Relaxed point defects in Te2O5 (P21)

Each is one defect in a periodic cell, named by the atoms that it adds and removes. Nearby atoms may have rearranged, and its site needn't be the most stable one. Unless it was free, the lattice is the bulk crystal's, which may come from another functional.

Ta in place of one Te atom (O40TaTe15, charge -1), loosely relaxed in r2SCAN:
56
Lattice="0 9.4602 0 -3.425 4.7301 -7.8245 -10.8208 0 -0.092" pbc="T T T"
Ta -12.827 6.592 -7.782
Te -7.466 6.596 -7.773
Te -12.873 11.324 -7.835
Te -7.443 11.334 -7.785
O -11.493 7.873 -7.219
O -11.532 12.534 -7.193
O -6.132 12.562 -7.156
O -8.825 7.845 -7.116
O -6.15 7.831 -7.142
O -3.468 7.9 -7.061
O -3.421 12.548 -7.084
O -8.823 12.556 -7.13
O -10.141 5.128 -6.292
O -10.114 9.923 -6.275
O -4.769 5.076 -6.185
O -4.766 9.933 -6.231
O -12.895 10.462 -6.179
O -13.018 5.735 -6.111
O -7.492 5.745 -6.116
O -7.465 10.491 -6.119
Te -8.866 4.749 -4.918
Te -3.424 4.684 -4.872
Te -8.827 9.522 -4.918
Te -3.454 9.458 -4.916
O -9.158 6.387 -4.059
O -9.15 11.142 -4.058
O -10.557 4.039 -3.969
O -3.726 6.299 -3.959
O -3.768 11.059 -3.986
O -5.148 3.972 -3.857
O -5.114 8.655 -3.931
O -10.507 8.759 -3.921
Te -10.852 2.424 -3.032
Te -5.435 2.36 -2.972
Te -5.393 7.049 -3.003
Te -10.829 7.135 -3.038
O -6.755 3.391 -1.786
O -1.39 3.426 -1.773
O -6.729 8.071 -1.818
O -9.585 2.789 -1.727
O -9.499 7.515 -1.706
O -4.087 7.498 -1.666
O -1.364 8.08 -1.75
O -4.102 2.767 -1.648
O -10.808 5.483 -0.859
O -10.858 0.73 -0.817
O -5.383 0.727 -0.8
O -8.076 5.477 -0.79
O -5.373 5.469 -0.803
O -8.056 0.676 -0.744
O -2.702 0.725 -0.728
O -2.686 5.458 -0.739
Te -6.75 8.936 -0.166
Te -1.353 4.235 -0.086
Te -6.748 4.253 -0.132
Te -1.341 8.98 -0.105

Ta in place of one Te atom (O40TaTe15, charge +1), loosely relaxed in r2SCAN:
56
Lattice="0 9.4602 0 -3.425 4.7301 -7.8245 -10.8208 0 -0.092" pbc="T T T"
Te -12.877 6.59 -7.893
Te -7.471 6.585 -7.756
Te -12.893 11.337 -7.763
Te -7.478 11.327 -7.769
O -11.53 7.762 -7.233
O -6.134 12.556 -7.15
O -8.829 7.845 -7.134
O -6.122 7.79 -7.111
O -3.4 7.808 -7.079
O -11.549 12.556 -7.138
O -8.842 12.588 -7.118
O -3.445 12.691 -6.999
O -4.875 5.273 -6.359
O -10.174 9.837 -6.292
O -10.156 5.169 -6.246
O -12.915 5.65 -6.232
O -4.734 9.832 -6.172
O -7.497 5.718 -6.11
O -12.921 10.502 -6.1
O -7.494 10.495 -6.108
Ta -3.581 4.969 -5.095
Te -8.847 4.725 -4.904
Te -3.414 9.379 -4.85
Te -8.863 9.481 -4.941
O -3.82 6.461 -4.104
O -9.219 11.117 -4.098
O -9.092 6.351 -3.995
O -4.596 3.832 -3.929
O -10.54 4.03 -3.926
O -10.497 8.703 -3.914
O -5.136 8.787 -3.813
O -3.597 10.933 -3.832
Te -10.849 2.389 -3.064
Te -5.252 2.325 -2.995
Te -10.77 7.073 -3.036
Te -5.491 7.184 -2.915
O -6.682 3.444 -1.88
O -6.807 8.12 -1.771
O -1.368 8.071 -1.8
O -9.493 2.767 -1.748
O -1.333 3.401 -1.732
O -4.051 2.785 -1.609
O -9.532 7.52 -1.633
O -4.093 7.508 -1.647
O -10.842 0.751 -0.89
O -8.127 0.687 -0.802
O -2.752 0.702 -0.809
O -5.437 0.764 -0.802
O -8.141 5.445 -0.753
O -10.847 5.511 -0.774
O -5.422 5.51 -0.799
O -2.71 5.442 -0.707
Te -6.77 4.227 -0.18
Te -1.409 8.96 -0.183
Te -1.371 4.228 -0.067
Te -6.783 8.978 -0.103

Ta in place of one Te atom (O40TaTe15, atomic moments summing to 0.9 μB), loosely relaxed in r2SCAN:
56
Lattice="0 9.4602 0 -3.425 4.7301 -7.8245 -10.8208 0 -0.092" pbc="T T T"
Te -12.867 6.612 -7.894
Te -7.478 6.613 -7.786
Te -7.489 11.323 -7.755
Te -12.904 11.372 -7.689
O -11.515 7.77 -7.212
O -6.153 12.533 -7.163
O -6.122 7.803 -7.129
O -8.832 7.864 -7.144
O -3.393 7.851 -7.08
O -11.516 12.56 -7.115
O -8.835 12.601 -7.12
O -3.373 12.701 -6.881
O -4.891 5.317 -6.362
O -10.13 5.184 -6.254
O -10.16 9.842 -6.27
O -12.921 5.688 -6.225
O -4.741 9.842 -6.154
O -7.494 5.749 -6.135
O -12.906 10.461 -6.056
O -7.506 10.473 -6.098
Ta -3.609 4.917 -5.158
Te -8.808 4.731 -4.923
Te -8.845 9.439 -4.929
Te -3.429 9.342 -4.84
O -4.683 3.776 -4.01
O -10.496 4.008 -3.953
O -9.021 6.33 -3.969
O -3.807 6.362 -4.033
O -9.169 11.055 -4.036
O -10.475 8.645 -3.941
O -5.163 8.691 -3.873
O -3.646 10.869 -3.784
Te -5.296 2.317 -3.001
Te -10.804 2.396 -3.042
Te -10.766 7.039 -3.017
Te -5.464 7.104 -2.93
O -1.405 8.08 -1.963
O -6.709 3.477 -1.876
O -6.786 8.104 -1.775
O -9.455 2.843 -1.743
O -1.305 3.439 -1.736
O -4.091 2.84 -1.637
O -9.577 7.55 -1.58
O -4.103 7.495 -1.644
O -2.797 0.738 -0.857
O -10.804 0.822 -0.928
O -8.115 0.696 -0.797
O -5.448 0.787 -0.818
O -5.439 5.518 -0.787
O -2.727 5.431 -0.704
O -8.168 5.465 -0.711
O -10.874 5.572 -0.724
Te -1.435 8.96 -0.271
Te -6.786 4.247 -0.169
Te -1.368 4.248 -0.06
Te -6.774 8.979 -0.118
